Relaxed point defects in Ti4Sb2Al (I4/mcm)

Each is one defect in a periodic cell, named by the atoms that it adds and removes. Nearby atoms may have rearranged, and its site needn't be the most stable one. Unless it was free, the lattice is the bulk crystal's, which may come from another functional.

One interstitial O atom (Al8OSb16Ti32, net moment 24.6 μB), relaxed in r2SCAN with the lattice free:
57
Lattice="0.035 -0.035 10.0412 -0.0397 -10.4328 0.037 10.4328 0.0397 0.037" pbc="T T T"
Sb 6.769 -1.542 0.032
Sb 4.002 -9.248 0.549
Al 0.02 -0.031 1.248
Al 5.218 -5.225 1.285
Sb 1.52 -6.765 2.469
Ti 7.454 -6.101 2.516
Ti 2.995 -4.371 2.537
Sb 8.904 -3.677 2.544
Ti 6.108 -2.981 2.534
Ti 0.895 -2.266 2.479
Ti 8.208 -0.88 2.534
Ti 2.167 -9.553 2.603
Sb 6.76 -8.876 2.59
Ti 9.559 -8.201 2.574
Ti 4.308 -7.412 2.603
Sb 3.671 -1.572 2.553
Al 5.242 -5.204 3.796
Al 10.431 -0.015 3.796
Ti 0.892 -8.279 4.988
Sb 8.873 -6.775 5.039
Ti 3.033 -6.137 4.988
Sb 1.569 -3.686 5.002
Sb 6.768 -1.541 5.048
Ti 2.244 -0.886 5.017
Ti 8.179 -9.55 5.113
Sb 3.68 -8.926 5.123
Ti 6.074 -7.45 5.054
Ti 7.464 -4.338 5.058
Ti 4.344 -2.991 5.076
Ti 9.565 -2.237 5.058
Al 5.22 -5.227 6.307
Al 0.022 -0.032 6.27
Sb 1.198 -6.443 7.042
Ti 0.907 -2.277 7.535
Sb 3.688 -1.472 7.541
Ti 2.129 -9.429 7.602
Sb 6.659 -8.894 7.578
Ti 9.531 -8.214 7.617
Ti 4.183 -7.375 7.602
Ti 7.464 -6.112 7.572
Ti 3.008 -4.344 7.58
Sb 8.903 -3.676 7.56
Ti 6.094 -2.988 7.567
Ti 8.215 -0.867 7.567
O 2.618 -7.863 8.817
Al 5.226 -5.255 8.817
Al 0.049 -0.038 8.78
Ti 1.052 -8.351 10.031
Ti 3.106 -6.297 10.031
Ti 2.267 -0.949 10.016
Ti 8.204 -9.574 10.098
Ti 6.137 -7.472 10.053
Sb 9.008 -6.792 10.092
Ti 7.492 -4.387 10.066
Sb 1.587 -3.821 10.055
Ti 4.368 -3.016 10.061
Ti 9.614 -2.265 10.066
